Relaxed point defects in SrSc2Te4 (Pnma)

Each is one defect in a periodic cell, named by the atoms that it adds and removes. Nearby atoms may have rearranged, and its site needn't be the most stable one. Unless it was free, the lattice is the bulk crystal's, which may come from another functional.

Sr in place of one Te atom (Sc24Sr13Te47, charge +3, atomic moments summing to 0.4 μB), loosely relaxed in r2SCAN+rVV10:
84
Lattice="0 -12.6878 0 -13.2028 0 0 0 0 -15.3682" pbc="T T T"
Te -11.625 -9.641 -14.945
Te -11.526 -5.285 -14.905
Te -11.625 -0.938 -14.94
Te -7.861 -9.488 -14.33
Te -7.832 -5.29 -14.267
Te -7.856 -1.083 -14.333
Sc -1.082 -5.289 -13.956
Sc -1.194 -9.496 -13.859
Sc -1.194 -1.086 -13.855
Sc -5.892 -11.627 -13.673
Sc -5.874 -7.344 -13.621
Sc -5.879 -3.228 -13.629
Te -3.984 -9.505 -12.923
Te -3.901 -5.284 -12.946
Te -3.986 -1.071 -12.927
Sr -10.087 -7.413 -12.709
Sr -10.083 -3.168 -12.709
Sr -10.11 -11.636 -12.511
Te -0.433 -11.632 -12.07
Te -0.384 -7.407 -12.101
Te -0.38 -3.172 -12.098
Te -7.03 -11.63 -11.027
Te -7.023 -7.418 -11.016
Te -7.02 -3.159 -11.017
Sr -3.459 -11.634 -10.326
Sr -3.45 -7.404 -10.332
Sr -3.447 -3.173 -10.331
Te -10.539 -9.499 -10.063
Te -10.534 -5.287 -10.122
Te -10.541 -1.079 -10.056
Sc -12.506 -11.63 -9.371
Sc -12.483 -7.392 -9.39
Sc -12.485 -3.187 -9.386
Sc -7.705 -9.521 -9.16
Sc -7.713 -5.286 -9.177
Sc -7.702 -1.055 -9.16
Te -1.228 -9.507 -8.831
Te -1.23 -5.29 -8.842
Te -1.225 -1.063 -8.831
Te -4.959 -9.518 -8.202
Te -4.956 -5.288 -8.218
Te -4.953 -1.064 -8.197
Te -8.202 -11.63 -7.207
Te -8.228 -7.392 -7.233
Te -8.228 -3.182 -7.231
Te -11.954 -11.636 -6.55
Te -11.96 -7.402 -6.548
Te -11.961 -3.175 -6.544
Sc -5.443 -11.633 -6.283
Sc -5.481 -7.383 -6.28
Sc -5.477 -3.196 -6.278
Sc -0.704 -9.521 -6.01
Sc -0.707 -5.287 -6.016
Sc -0.705 -1.055 -6.012
Te -2.648 -11.632 -5.269
Te -2.649 -7.415 -5.303
Te -2.648 -3.16 -5.296
Sr -9.714 -9.486 -5.157
Sr -9.701 -5.29 -5.071
Sr -9.707 -1.089 -5.148
Te -6.211 -9.517 -4.441
Te -6.154 -5.29 -4.398
Te -6.207 -1.062 -4.441
Te -12.717 -9.565 -3.305
Te -12.73 -5.285 -3.329
Te -12.714 -1.007 -3.307
Sr -3.16 -9.495 -2.744
Sr -2.955 -5.289 -2.736
Sr -3.159 -1.079 -2.742
Te -9.244 -7.458 -2.451
Te -9.247 -3.13 -2.451
Sc -7.001 -9.122 -1.757
Sc -7.01 -1.463 -1.768
Sc -7.294 -5.292 -1.748
Sc -12.07 -7.387 -1.477
Sc -12.073 -3.181 -1.477
Sc -12.793 -11.631 -1.38
Te -5.677 -11.636 -1.241
Te -5.164 -7.238 -1.078
Te -5.165 -3.342 -1.087
Sr -9.34 -11.642 -1.025
Te -1.584 -7.434 -0.514
Te -1.585 -3.145 -0.513
Te -2.105 -11.634 -0.365

Sr in place of one Sc atom (Sc23Sr13Te48, charge -1), loosely relaxed in r2SCAN+rVV10:
84
Lattice="0 -12.6878 0 -13.2028 0 0 0 0 -15.3682" pbc="T T T"
Te -11.563 -9.52 -14.876
Te -11.566 -5.289 -14.876
Te -11.562 -1.057 -14.878
Te -7.807 -5.282 -14.258
Te -7.829 -9.515 -14.237
Te -7.827 -1.051 -14.239
Sc -1.123 -9.528 -13.939
Sc -1.115 -5.286 -13.915
Sc -1.123 -1.039 -13.942
Sc -5.871 -7.406 -13.66
Sc -5.873 -3.156 -13.662
Sc -5.878 -11.624 -13.646
Te -3.927 -5.284 -12.97
Te -3.935 -9.516 -12.941
Te -3.935 -1.053 -12.943
Sr -10.025 -7.363 -12.782
Sr -10.027 -3.212 -12.781
Sr -10.06 -11.636 -12.714
Te -0.467 -11.626 -12.143
Te -0.426 -7.403 -12.086
Te -0.421 -3.162 -12.092
Te -6.986 -11.632 -10.982
Te -6.94 -7.374 -10.986
Te -6.941 -3.199 -10.986
Sr -3.389 -11.632 -10.315
Te -10.41 -9.342 -10.258
Sr -3.457 -7.387 -10.34
Sr -3.454 -3.186 -10.341
Te -10.41 -1.233 -10.249
Te -10.52 -5.286 -10.132
Sc -12.474 -7.396 -9.42
Sc -12.476 -3.179 -9.421
Sr -12.319 -11.629 -9.283
Sc -7.721 -9.499 -9.165
Sc -7.716 -1.076 -9.162
Sc -7.708 -5.286 -9.144
Te -1.301 -9.384 -8.756
Te -1.204 -5.287 -8.826
Te -1.301 -1.186 -8.758
Te -4.986 -9.521 -8.183
Te -4.951 -5.286 -8.165
Te -4.982 -1.057 -8.179
Te -8.31 -11.629 -7.23
Te -8.24 -7.398 -7.195
Te -8.237 -3.174 -7.191
Te -11.962 -7.404 -6.554
Te -11.966 -3.174 -6.552
Sc -5.53 -11.631 -6.259
Te -12.003 -11.633 -6.214
Sc -5.491 -7.409 -6.241
Sc -5.49 -3.168 -6.235
Sc -0.708 -5.288 -5.977
Sc -0.729 -9.501 -5.949
Sc -0.734 -1.072 -5.949
Te -2.709 -11.625 -5.269
Te -2.678 -7.386 -5.235
Te -2.679 -3.191 -5.227
Sr -9.75 -9.507 -5.008
Sr -9.752 -5.287 -5.035
Sr -9.749 -1.064 -5.007
Te -6.216 -9.522 -4.396
Te -6.199 -5.29 -4.396
Te -6.217 -1.051 -4.395
Te -12.786 -5.291 -3.297
Te -12.832 -9.478 -3.243
Te -12.831 -1.105 -3.244
Sr -3.155 -9.51 -2.663
Sr -3.155 -1.054 -2.664
Sr -3.147 -5.287 -2.645
Te -9.277 -11.632 -2.409
Te -9.275 -7.398 -2.416
Te -9.274 -3.178 -2.418
Sc -7.32 -9.523 -1.711
Sc -7.315 -5.292 -1.734
Sc -7.322 -1.062 -1.712
Sc -12.106 -11.632 -1.45
Sc -12.106 -7.398 -1.433
Sc -12.103 -3.179 -1.434
Te -5.382 -11.636 -1.133
Te -5.376 -7.408 -1.144
Te -5.374 -3.172 -1.148
Te -1.665 -11.624 -0.54
Te -1.66 -7.392 -0.494
Te -1.658 -3.18 -0.495

Sc in place of one Te atom (Sc25Sr12Te47, charge +1, atomic moments summing to 1.5 μB), loosely relaxed in r2SCAN+rVV10:
84
Lattice="0 -12.6878 0 -13.2028 0 0 0 0 -15.3682" pbc="T T T"
Te -11.578 -9.508 -14.866
Te -11.561 -5.287 -14.881
Te -11.575 -1.071 -14.866
Te -7.818 -5.287 -14.275
Te -7.84 -9.505 -14.185
Te -7.84 -1.062 -14.187
Sc -1.133 -9.515 -13.91
Sc -1.104 -5.283 -13.919
Sc -1.132 -1.055 -13.914
Sc -5.862 -7.396 -13.688
Sc -5.865 -3.18 -13.69
Sc -5.94 -11.628 -13.573
Te -3.912 -5.285 -12.962
Te -3.961 -9.533 -12.896
Te -3.966 -1.041 -12.903
Sr -10.104 -11.634 -12.751
Sr -10.059 -7.373 -12.739
Sr -10.056 -3.208 -12.738
Te -0.414 -11.629 -12.091
Te -0.411 -7.4 -12.066
Te -0.413 -3.166 -12.068
Te -6.976 -7.293 -11.024
Te -6.989 -3.276 -11.028
Te -7.197 -11.632 -10.784
Sr -3.404 -11.633 -10.3
Sr -3.463 -7.402 -10.329
Sr -3.466 -3.174 -10.332
Te -10.541 -9.444 -10.14
Te -10.55 -5.288 -10.094
Te -10.543 -1.132 -10.142
Sc -12.533 -11.636 -9.43
Sc -12.526 -7.369 -9.379
Sc -12.529 -3.202 -9.38
Sc -7.606 -9.27 -9.158
Sc -7.607 -1.303 -9.158
Sc -7.733 -5.286 -9.092
Te -1.23 -9.505 -8.787
Te -1.259 -5.288 -8.789
Te -1.236 -1.07 -8.786
Sc -9.476 -11.629 -8.539
Te -4.963 -9.534 -8.135
Te -4.967 -5.284 -8.144
Te -4.965 -1.037 -8.138
Te -8.248 -7.385 -7.125
Te -8.246 -3.185 -7.121
Te -11.722 -11.631 -6.585
Te -11.945 -7.385 -6.543
Te -11.945 -3.185 -6.54
Sc -5.469 -11.629 -6.209
Sc -5.468 -7.399 -6.203
Sc -5.469 -3.171 -6.2
Sc -0.661 -9.479 -5.971
Sc -0.704 -5.286 -5.954
Sc -0.661 -1.089 -5.973
Te -2.623 -11.628 -5.301
Te -2.644 -7.419 -5.254
Te -2.645 -3.15 -5.254
Sr -9.752 -5.286 -4.964
Sr -9.69 -9.487 -4.942
Sr -9.692 -1.082 -4.939
Te -6.248 -9.554 -4.395
Te -6.167 -5.287 -4.377
Te -6.24 -1.017 -4.393
Te -12.77 -9.533 -3.301
Te -12.792 -5.292 -3.285
Te -12.77 -1.043 -3.301
Sr -3.141 -9.528 -2.656
Sr -3.121 -5.284 -2.654
Sr -3.141 -1.039 -2.657
Te -9.268 -11.631 -2.37
Te -9.262 -7.402 -2.374
Te -9.259 -3.174 -2.377
Sc -7.312 -9.532 -1.666
Sc -7.3 -5.29 -1.716
Sc -7.313 -1.047 -1.666
Sc -12.097 -11.631 -1.426
Sc -12.094 -7.408 -1.444
Sc -12.093 -3.17 -1.449
Te -5.363 -7.417 -1.157
Te -5.359 -3.163 -1.154
Te -5.379 -11.634 -1.058
Te -1.65 -11.628 -0.495
Te -1.642 -7.407 -0.491
Te -1.641 -3.163 -0.494

Sc in place of one Te atom (Sc25Sr12Te47, charge +3, atomic moments summing to 1.1 μB), loosely relaxed in r2SCAN+rVV10:
84
Lattice="0 -12.6878 0 -13.2028 0 0 0 0 -15.3682" pbc="T T T"
Te -11.589 -9.509 -14.858
Te -11.567 -5.287 -14.879
Te -11.585 -1.069 -14.861
Te -7.811 -5.285 -14.268
Te -7.827 -9.51 -14.172
Te -7.825 -1.06 -14.176
Sc -1.149 -9.488 -13.933
Sc -1.104 -5.285 -13.912
Sc -1.148 -1.078 -13.938
Sc -5.846 -7.388 -13.712
Sc -5.847 -3.186 -13.715
Sc -5.914 -11.627 -13.63
Te -3.913 -5.286 -12.961
Te -3.965 -9.534 -12.891
Te -3.966 -1.04 -12.902
Sr -10.093 -11.636 -12.791
Sr -10.068 -7.372 -12.764
Sr -10.065 -3.207 -12.763
Te -0.427 -11.627 -12.1
Te -0.414 -7.407 -12.058
Te -0.42 -3.159 -12.06
Te -6.991 -7.276 -11.038
Te -6.989 -3.299 -11.038
Te -7.216 -11.629 -10.746
Sr -3.456 -11.634 -10.319
Sr -3.482 -7.395 -10.34
Sr -3.479 -3.179 -10.343
Te -10.564 -9.471 -10.124
Te -10.553 -5.291 -10.098
Te -10.563 -1.111 -10.122
Sc -12.689 -11.621 -9.478
Sc -12.55 -7.334 -9.383
Sc -12.554 -3.243 -9.383
Sc -7.577 -9.22 -9.178
Sc -7.552 -1.352 -9.177
Sc -7.735 -5.287 -9.079
Te -1.246 -9.499 -8.765
Te -1.287 -5.291 -8.775
Te -1.239 -1.068 -8.766
Sc -9.45 -11.64 -8.654
Te -4.964 -9.556 -8.125
Te -4.975 -5.285 -8.143
Te -4.951 -1.018 -8.113
Te -8.257 -7.402 -7.124
Te -8.254 -3.164 -7.125
Te -11.634 -11.632 -6.675
Te -11.939 -7.367 -6.557
Te -11.942 -3.204 -6.551
Sc -5.471 -7.399 -6.199
Sc -5.47 -3.179 -6.194
Sc -5.247 -11.626 -6.122
Sc -0.637 -9.422 -5.945
Sc -0.712 -5.287 -5.935
Sc -0.641 -1.145 -5.948
Te -2.518 -11.622 -5.256
Te -2.65 -7.42 -5.256
Te -2.651 -3.149 -5.255
Sr -9.735 -9.441 -4.886
Sr -9.741 -5.287 -4.942
Sr -9.739 -1.132 -4.875
Te -6.261 -9.579 -4.417
Te -6.182 -5.291 -4.382
Te -6.261 -0.991 -4.419
Te -12.767 -9.535 -3.298
Te -12.79 -5.292 -3.282
Te -12.77 -1.04 -3.298
Sr -3.125 -5.284 -2.653
Sr -3.135 -9.519 -2.637
Sr -3.134 -1.045 -2.639
Te -9.274 -11.627 -2.37
Te -9.261 -7.399 -2.35
Te -9.256 -3.181 -2.345
Sc -7.316 -9.532 -1.658
Sc -7.293 -5.293 -1.708
Sc -7.318 -1.043 -1.661
Sc -12.1 -11.631 -1.412
Sc -12.095 -7.402 -1.438
Sc -12.094 -3.174 -1.442
Te -5.358 -7.424 -1.17
Te -5.36 -3.157 -1.174
Te -5.37 -11.633 -1.081
Te -1.652 -11.626 -0.488
Te -1.647 -7.396 -0.494
Te -1.645 -3.173 -0.495

Sc in place of one Te atom (Sc25Sr12Te47, charge +5), loosely relaxed in r2SCAN+rVV10:
84
Lattice="0 -12.6878 0 -13.2028 0 0 0 0 -15.3682" pbc="T T T"
Te -11.588 -9.507 -14.856
Te -11.568 -5.287 -14.879
Te -11.582 -1.073 -14.859
Te -7.78 -5.29 -14.271
Te -7.788 -9.527 -14.146
Te -7.781 -1.047 -14.143
Sc -1.14 -9.482 -13.923
Sc -1.091 -5.285 -13.896
Sc -1.136 -1.083 -13.929
Sc -5.793 -7.392 -13.774
Sc -5.795 -3.189 -13.776
Sc -5.837 -11.629 -13.739
Te -3.897 -5.286 -12.963
Te -3.963 -9.538 -12.872
Te -3.962 -1.038 -12.887
Sr -10.095 -11.636 -12.838
Sr -10.074 -7.362 -12.805
Sr -10.07 -3.22 -12.806
Te -0.4 -11.628 -12.088
Te -0.401 -7.41 -12.038
Te -0.397 -3.152 -12.042
Te -6.965 -7.194 -11.089
Te -6.963 -3.378 -11.083
Te -7.303 -11.623 -10.579
Sr -3.419 -11.634 -10.326
Sr -3.467 -7.387 -10.343
Sr -3.464 -3.185 -10.346
Te -10.559 -9.443 -10.107
Te -10.556 -5.291 -10.107
Te -10.556 -1.137 -10.108
Sc -12.762 -11.62 -9.458
Sc -12.574 -7.295 -9.366
Sc -12.577 -3.275 -9.364
Sc -7.512 -9.071 -9.271
Sc -7.512 -1.493 -9.274
Sc -7.762 -5.292 -9.05
Sc -9.577 -11.632 -8.791
Te -1.314 -5.288 -8.752
Te -1.256 -9.483 -8.742
Te -1.246 -1.082 -8.742
Te -4.994 -9.573 -8.13
Te -5.005 -5.286 -8.143
Te -4.991 -1.002 -8.128
Te -8.276 -3.12 -7.151
Te -8.279 -7.454 -7.145
Te -11.53 -11.631 -6.707
Te -11.933 -7.359 -6.55
Te -11.935 -3.212 -6.541
Sc -5.475 -7.399 -6.193
Sc -5.475 -3.176 -6.194
Sc -5.153 -11.632 -6.072
Sc -0.643 -9.379 -5.927
Sc -0.715 -5.285 -5.92
Sc -0.647 -1.188 -5.927
Te -2.666 -7.414 -5.262
Te -2.668 -3.155 -5.261
Te -2.46 -11.625 -5.237
Sr -9.748 -5.288 -4.917
Sr -9.793 -9.416 -4.794
Sr -9.79 -1.154 -4.793
Te -6.302 -9.6 -4.45
Te -6.214 -5.286 -4.402
Te -6.311 -0.973 -4.447
Te -12.786 -9.535 -3.285
Te -12.802 -5.292 -3.276
Te -12.786 -1.042 -3.286
Sr -3.107 -9.512 -2.627
Sr -3.116 -5.284 -2.648
Sr -3.102 -1.054 -2.627
Te -9.283 -11.628 -2.338
Te -9.264 -7.385 -2.304
Te -9.261 -3.192 -2.308
Sc -7.326 -9.527 -1.661
Sc -7.287 -5.29 -1.713
Sc -7.332 -1.048 -1.658
Sc -12.112 -11.632 -1.398
Sc -12.112 -7.397 -1.425
Sc -12.108 -3.18 -1.429
Te -5.355 -7.43 -1.217
Te -5.358 -3.149 -1.221
Te -5.361 -11.637 -1.149
Te -1.656 -11.624 -0.459
Te -1.654 -7.391 -0.473
Te -1.651 -3.179 -0.469

Sc in place of one Te atom (Sc25Sr12Te47, charge +2, atomic moments summing to 1.8 μB), loosely relaxed in r2SCAN+rVV10:
84
Lattice="0 -12.6878 0 -13.2028 0 0 0 0 -15.3682" pbc="T T T"
Te -11.583 -9.506 -14.866
Te -11.563 -5.287 -14.881
Te -11.58 -1.072 -14.867
Te -7.812 -5.285 -14.276
Te -7.835 -9.507 -14.179
Te -7.834 -1.06 -14.183
Sc -1.136 -9.513 -13.908
Sc -1.104 -5.284 -13.915
Sc -1.136 -1.056 -13.913
Sc -5.85 -7.391 -13.702
Sc -5.852 -3.183 -13.704
Sc -5.929 -11.626 -13.595
Te -3.91 -5.285 -12.961
Te -3.966 -9.534 -12.893
Te -3.97 -1.04 -12.902
Sr -10.115 -11.635 -12.773
Sr -10.062 -7.367 -12.755
Sr -10.058 -3.214 -12.755
Te -0.413 -11.628 -12.09
Te -0.415 -7.402 -12.062
Te -0.418 -3.164 -12.066
Te -6.974 -7.279 -11.033
Te -6.981 -3.301 -11.034
Te -7.23 -11.63 -10.762
Sr -3.391 -11.634 -10.311
Sr -3.467 -7.404 -10.329
Sr -3.471 -3.169 -10.331
Te -10.55 -9.427 -10.156
Te -10.552 -1.154 -10.154
Te -10.556 -5.288 -10.097
Sc -12.548 -11.636 -9.434
Sc -12.543 -7.355 -9.384
Sc -12.55 -3.22 -9.386
Sc -7.615 -9.232 -9.186
Sc -7.619 -1.344 -9.194
Sc -7.748 -5.291 -9.086
Te -1.233 -9.506 -8.775
Te -1.278 -5.29 -8.781
Te -1.237 -1.069 -8.768
Sc -9.521 -11.63 -8.646
Te -4.984 -9.562 -8.133
Te -4.98 -5.284 -8.145
Te -4.991 -1.009 -8.134
Te -8.254 -7.401 -7.121
Te -8.251 -3.172 -7.124
Te -11.648 -11.631 -6.6
Te -11.94 -7.363 -6.551
Te -11.943 -3.204 -6.549
Sc -5.47 -7.402 -6.206
Sc -5.47 -3.169 -6.204
Sc -5.259 -11.629 -6.136
Sc -0.633 -9.437 -5.973
Sc -0.637 -1.132 -5.968
Sc -0.716 -5.286 -5.945
Te -2.532 -11.622 -5.257
Te -2.648 -7.424 -5.26
Te -2.65 -3.145 -5.257
Sr -9.743 -5.285 -4.95
Sr -9.742 -9.44 -4.89
Sr -9.744 -1.131 -4.883
Te -6.262 -9.58 -4.419
Te -6.175 -5.287 -4.387
Te -6.263 -0.99 -4.418
Te -12.777 -9.528 -3.298
Te -12.792 -5.29 -3.285
Te -12.775 -1.046 -3.296
Sr -3.117 -5.284 -2.653
Sr -3.13 -9.519 -2.639
Sr -3.131 -1.045 -2.641
Te -9.275 -11.627 -2.373
Te -9.261 -7.397 -2.354
Te -9.256 -3.18 -2.351
Sc -7.314 -9.533 -1.66
Sc -7.291 -5.291 -1.715
Sc -7.317 -1.041 -1.661
Sc -12.103 -11.63 -1.418
Sc -12.101 -7.403 -1.437
Sc -12.097 -3.174 -1.441
Te -5.359 -7.423 -1.169
Te -5.359 -3.156 -1.169
Te -5.373 -11.635 -1.065
Te -1.652 -11.628 -0.49
Te -1.646 -7.405 -0.486
Te -1.643 -3.165 -0.488

Sc in place of one Te atom (Sc25Sr12Te47, charge +4, atomic moments summing to 0.6 μB), loosely relaxed in r2SCAN+rVV10:
84
Lattice="0 -12.6878 0 -13.2028 0 0 0 0 -15.3682" pbc="T T T"
Te -11.585 -9.508 -14.853
Te -11.565 -5.287 -14.875
Te -11.583 -1.073 -14.857
Te -7.793 -5.288 -14.272
Te -7.805 -9.507 -14.163
Te -7.804 -1.041 -14.155
Sc -1.143 -9.486 -13.931
Sc -1.096 -5.284 -13.902
Sc -1.142 -1.082 -13.931
Sc -5.803 -7.385 -13.77
Sc -5.873 -11.617 -13.688
Sc -5.826 -3.184 -13.73
Te -3.902 -5.279 -12.961
Te -3.962 -9.53 -12.882
Te -3.964 -1.033 -12.899
Sr -10.094 -11.633 -12.809
Sr -10.072 -7.366 -12.78
Sr -10.063 -3.217 -12.784
Te -0.418 -11.624 -12.094
Te -0.404 -7.412 -12.048
Te -0.419 -3.159 -12.047
Te -6.958 -7.177 -11.097
Te -6.993 -3.291 -11.047
Te -7.268 -11.632 -10.679
Sr -3.442 -11.637 -10.322
Sr -3.474 -7.391 -10.341
Sr -3.481 -3.178 -10.341
Te -10.539 -9.465 -10.105
Te -10.559 -5.29 -10.102
Te -10.592 -1.139 -10.131
Sc -12.721 -11.61 -9.471
Sc -12.557 -7.326 -9.374
Sc -12.575 -3.267 -9.37
Sc -7.561 -9.106 -9.34
Sc -7.547 -1.382 -9.162
Sc -7.753 -5.262 -9.072
Te -1.304 -5.298 -8.763
Te -1.238 -1.069 -8.752
Sc -9.516 -11.718 -8.721
Te -1.264 -9.492 -8.747
Te -5.03 -9.58 -8.147
Te -4.993 -5.288 -8.142
Te -4.953 -1.011 -8.102
Te -8.266 -7.464 -7.172
Te -8.262 -3.165 -7.112
Te -11.585 -11.632 -6.682
Te -11.933 -7.365 -6.551
Te -11.94 -3.214 -6.545
Sc -5.48 -7.407 -6.205
Sc -5.468 -3.181 -6.189
Sc -5.171 -11.637 -6.088
Sc -0.638 -9.397 -5.934
Sc -0.715 -5.288 -5.926
Sc -0.636 -1.17 -5.936
Te -2.664 -7.42 -5.262
Te -2.654 -3.155 -5.253
Te -2.476 -11.624 -5.237
Sr -9.741 -5.297 -4.932
Sr -9.787 -9.417 -4.81
Sr -9.758 -1.151 -4.838
Te -6.3 -9.602 -4.448
Te -6.198 -5.299 -4.395
Te -6.278 -0.982 -4.427
Te -12.782 -9.533 -3.283
Te -12.794 -5.295 -3.278
Te -12.767 -1.043 -3.29
Sr -3.118 -5.283 -2.652
Sr -3.114 -9.516 -2.63
Sr -3.112 -1.052 -2.627
Te -9.275 -11.631 -2.352
Te -9.26 -7.387 -2.314
Te -9.255 -3.186 -2.329
Sc -7.319 -9.53 -1.66
Sc -7.284 -5.285 -1.711
Sc -7.321 -1.048 -1.655
Sc -12.103 -11.633 -1.401
Sc -12.103 -7.398 -1.425
Sc -12.099 -3.179 -1.433
Te -5.35 -7.427 -1.212
Te -5.355 -3.152 -1.188
Te -5.361 -11.633 -1.114
Te -1.653 -11.626 -0.474
Te -1.652 -7.391 -0.483
Te -1.646 -3.178 -0.483

Sc in place of one Sr atom (Sc25Sr11Te48, charge +1), relaxed in r2SCAN+rVV10:
84
Lattice="0 -12.6878 0 -13.2028 0 0 0 0 -15.3682" pbc="T T T"
Sc -9.589 -11.624 -14.885
Te -11.608 -9.593 -14.879
Te -11.523 -5.287 -14.856
Te -11.603 -0.981 -14.883
Te -7.814 -9.519 -14.23
Te -7.848 -5.286 -14.216
Te -7.817 -1.041 -14.226
Sc -1.182 -9.532 -13.864
Sc -1.07 -5.285 -13.916
Sc -1.173 -1.038 -13.859
Sc -5.84 -11.624 -13.592
Sc -5.864 -7.323 -13.61
Sc -5.87 -3.237 -13.61
Te -3.963 -9.479 -12.926
Te -3.903 -5.28 -12.923
Te -3.962 -1.089 -12.927
Sr -10.083 -7.498 -12.641
Sr -10.082 -3.077 -12.645
Te -0.492 -11.623 -12.065
Te -0.39 -7.416 -12.078
Te -0.386 -3.155 -12.078
Te -6.953 -11.628 -10.968
Te -7.008 -7.415 -10.98
Te -7.008 -3.161 -10.977
Sr -3.478 -11.631 -10.312
Sr -3.435 -7.403 -10.297
Sr -3.431 -3.17 -10.296
Te -10.532 -9.529 -10.054
Te -10.535 -5.287 -10.119
Te -10.531 -1.048 -10.052
Sc -12.437 -11.63 -9.448
Sc -12.454 -7.435 -9.377
Sc -12.455 -3.142 -9.375
Sc -7.734 -9.54 -9.147
Sc -7.735 -5.288 -9.138
Sc -7.73 -1.03 -9.145
Te -1.229 -9.519 -8.829
Te -1.21 -5.288 -8.825
Te -1.225 -1.048 -8.828
Te -4.966 -9.502 -8.161
Te -4.97 -5.287 -8.182
Te -4.962 -1.076 -8.159
Te -8.231 -11.626 -7.162
Te -8.237 -7.397 -7.19
Te -8.233 -3.177 -7.189
Te -11.994 -11.634 -6.549
Te -11.988 -7.387 -6.531
Te -11.986 -3.188 -6.528
Sc -5.467 -11.632 -6.259
Sc -5.495 -7.385 -6.237
Sc -5.491 -3.188 -6.233
Sc -0.731 -9.513 -6.011
Sc -0.737 -5.285 -5.992
Sc -0.734 -1.061 -6.012
Te -2.676 -7.401 -5.25
Te -2.665 -11.629 -5.247
Te -2.674 -3.171 -5.246
Sr -9.771 -9.488 -5.083
Sr -9.77 -1.084 -5.082
Sr -9.729 -5.288 -5.04
Te -6.209 -9.523 -4.398
Te -6.177 -5.287 -4.358
Te -6.21 -1.048 -4.394
Te -12.798 -9.473 -3.314
Te -12.779 -5.292 -3.293
Te -12.799 -1.105 -3.317
Sr -3.148 -9.506 -2.665
Sr -3.148 -1.062 -2.667
Sr -3.099 -5.285 -2.649
Te -9.254 -7.412 -2.421
Te -9.254 -3.168 -2.426
Te -9.283 -11.63 -2.334
Sc -7.22 -9.44 -1.752
Sc -7.312 -5.292 -1.7
Sc -7.228 -1.143 -1.75
Sc -12.345 -11.631 -1.558
Sc -12.068 -7.368 -1.455
Sc -12.07 -3.205 -1.458
Te -5.39 -11.636 -1.127
Te -5.334 -7.378 -1.087
Te -5.34 -3.2 -1.089
Te -1.747 -11.631 -0.465
Te -1.603 -7.414 -0.478
Te -1.604 -3.155 -0.48
